Relaxed structures: Hg0.3125Mg0.6875Se/In0.5625Ga0.4375P0.375Sb0.625 on InAs(110)

Each layer is strained to the substrate's lattice, and an alloy is one quasirandom cell.

Bulk Hg0.3125Mg0.6875Se, strained in its (110) plane (5 Hg, 11 Mg and 16 Se atoms), relaxed in r2SCAN+rVV10:
32
Lattice="8.6069 0 0 0 12.172 0 0 0 8.3745" pbc="T T T"
Se 6.452 4.586 1.048
Mg 4.323 6.075 1.031
Mg 8.588 6.075 1.031
Se 6.464 10.541 1.035
Se 2.161 10.6 1.007
Se 2.156 4.664 1.125
Hg 4.333 12.163 1.059
Hg 8.602 12.153 1.059
Se 4.413 7.554 3.131
Se 8.541 7.565 3.135
Se 4.303 1.602 3.205
Se 8.605 1.647 3.15
Mg 2.163 3.062 3.15
Mg 6.441 3.069 3.15
Hg 2.18 9.039 3.177
Mg 6.476 9.103 3.155
Mg 4.304 0 5.219
Se 6.455 4.596 5.237
Se 2.155 4.678 5.152
Mg 4.324 6.077 5.225
Mg 8.589 6.076 5.226
Se 6.368 10.602 5.235
Hg 8.587 12.115 5.225
Se 2.213 10.648 5.316
Se 4.361 1.558 7.264
Se 8.546 1.61 7.322
Hg 2.16 3.094 7.324
Mg 6.43 3.086 7.327
Se 4.29 7.591 7.317
Se 8.588 7.6 7.315
Mg 2.136 9.041 7.335
Mg 6.43 9.055 7.302

Bulk In0.5625Ga0.4375P0.375Sb0.625, strained in its (110) plane (7 Ga, 9 In, 6 P and 10 Sb atoms), relaxed in r2SCAN+rVV10:
32
Lattice="8.6069 0 0 0 12.172 0 0 0 8.6332" pbc="T T T"
Sb 2.22 4.723 1.136
In 8.591 6.34 1.103
Sb 6.401 4.637 1.214
P 2.099 10.438 1.244
P 6.497 10.421 1.244
In 4.308 11.816 1.179
Ga 4.329 6.218 1.312
In 8.583 11.965 1.284
P 8.495 1.557 3.174
In 2 2.972 3.242
Ga 6.598 2.988 3.234
P 4.31 7.702 3.186
Ga 2.154 8.995 3.152
Ga 6.454 8.99 3.155
Sb 4.39 1.496 3.287
P 8.604 7.771 3.29
Ga 4.327 6.262 5.138
In 8.577 0.081 5.226
Sb 6.513 4.746 5.233
Sb 2.107 4.838 5.307
Ga 8.593 6.429 5.333
Sb 6.404 10.544 5.283
Sb 2.19 10.58 5.263
Ga 4.315 12.078 5.336
Sb 4.307 1.302 7.528
In 2.217 3.14 7.517
In 6.403 3.134 7.523
P 8.599 7.615 7.468
Sb 0.008 1.462 7.634
Sb 4.322 7.472 7.577
In 2.053 9.106 7.658
In 6.562 9.109 7.672

A superlattice of the two layers (14 Ga, 10 Hg, 18 In, 22 Mg, 12 P, 20 Sb and 32 Se atoms), relaxed in r2SCAN:
128
Lattice="8.6069 0 0 0 12.172 0 0 0 34.0154" pbc="T T T"
Mg 8.605 6.082 0.946
Hg 0.003 12.162 0.974
Hg 4.319 12.152 1.021
Se 2.137 10.491 1.087
Se 2.115 4.573 1.247
Se 6.495 4.553 1.212
Mg 4.31 5.916 1.196
Se 6.485 10.476 1.153
Se 8.605 1.504 3.237
Mg 2.152 2.896 3.25
Se 4.406 7.437 3.243
Se 8.524 7.423 3.153
Hg 2.152 8.897 3.233
Mg 6.475 8.97 3.219
Se 4.307 1.479 3.306
Mg 6.458 2.91 3.252
Se 2.16 4.572 5.198
Se 6.457 4.482 5.301
Mg 4.332 5.956 5.341
Mg 8.587 5.952 5.272
Se 6.367 10.465 5.299
Mg 4.309 12.033 5.291
Hg 8.581 11.984 5.306
Se 2.215 10.521 5.369
Se 4.375 1.438 7.32
Se 8.55 1.488 7.402
Hg 2.167 2.973 7.357
Mg 6.445 2.972 7.379
Se 4.307 7.48 7.417
Se 8.6 7.482 7.356
Mg 2.149 8.92 7.378
Mg 6.452 8.942 7.37
Mg 8.589 5.958 9.447
Se 2.158 10.459 9.441
Se 6.454 4.484 9.452
Se 2.156 4.558 9.521
Mg 4.325 5.958 9.498
Se 6.463 10.409 9.479
Hg 4.327 12.034 9.478
Hg 8.603 12.026 9.513
Mg 2.163 2.95 11.523
Mg 6.442 2.967 11.525
Se 4.306 1.505 11.61
Se 8.602 1.542 11.593
Se 4.415 7.395 11.636
Se 8.52 7.406 11.58
Hg 2.168 8.859 11.59
Mg 6.465 8.955 11.583
Se 2.161 4.549 13.518
Se 6.455 4.454 13.632
Se 6.363 10.496 13.62
Mg 4.294 12.023 13.567
Mg 8.599 5.929 13.69
Se 2.219 10.518 13.702
Hg 8.596 11.991 13.65
Mg 4.32 5.937 13.761
Mg 6.427 2.811 15.602
Se 4.345 1.271 15.699
Se 8.592 7.657 15.664
Se 8.594 1.398 15.824
Hg 2.223 3.025 15.785
Se 4.318 7.582 15.838
Mg 2.152 9.072 15.827
Mg 6.448 9.094 15.771
Sb 6.368 4.641 17.733
Sb 2.229 4.835 17.797
P 2.112 10.539 17.903
P 6.479 10.489 17.884
In 4.316 11.894 17.923
Ga 4.37 6.312 18.028
In 8.53 6.339 18.021
In 8.571 12.007 18.006
P 8.485 1.696 19.815
Ga 6.438 9.144 19.841
Ga 2.162 9.15 19.834
In 2.005 3.102 19.928
Ga 6.586 3.156 19.879
P 4.311 7.819 19.879
Sb 4.395 1.634 19.97
P 8.599 7.92 20.046
Ga 4.323 6.376 21.827
In 8.572 0.221 21.877
Sb 6.514 4.869 21.921
Ga 4.309 0.034 22.018
Sb 2.1 4.955 22.016
Sb 2.183 10.706 21.966
Sb 6.402 10.674 21.987
Ga 8.589 6.557 22.067
Sb 4.306 1.439 24.212
In 2.214 3.272 24.24
In 6.404 3.267 24.218
P 8.597 7.735 24.192
Sb 0.006 1.593 24.294
Sb 4.317 7.595 24.25
In 2.049 9.231 24.355
In 6.558 9.231 24.37
Sb 2.218 4.833 26.516
In 8.589 6.456 26.451
In 4.308 11.95 26.492
Sb 6.395 4.752 26.563
Ga 4.325 6.345 26.61
P 2.099 10.58 26.557
P 6.493 10.56 26.563
In 8.58 12.096 26.571
P 8.492 1.666 28.479
P 4.307 7.851 28.462
Ga 6.449 9.146 28.482
Ga 2.155 9.152 28.467
Sb 4.392 1.585 28.639
In 2.005 3.065 28.628
Ga 6.591 3.088 28.587
P 8.604 7.924 28.606
Ga 4.326 6.423 30.394
In 8.569 0.197 30.532
Sb 6.504 4.899 30.542
Ga 8.592 6.564 30.623
Sb 2.184 10.698 30.617
Ga 4.316 0.026 30.723
Sb 2.116 4.984 30.651
Sb 6.405 10.648 30.665
P 8.603 7.526 32.824
Sb 4.304 1.562 32.851
Sb 0.008 1.674 32.878
In 6.425 3.335 32.868
In 2.191 3.35 32.913
Sb 4.311 7.414 32.852
In 2.05 9.03 32.879
In 6.56 9.027 32.942
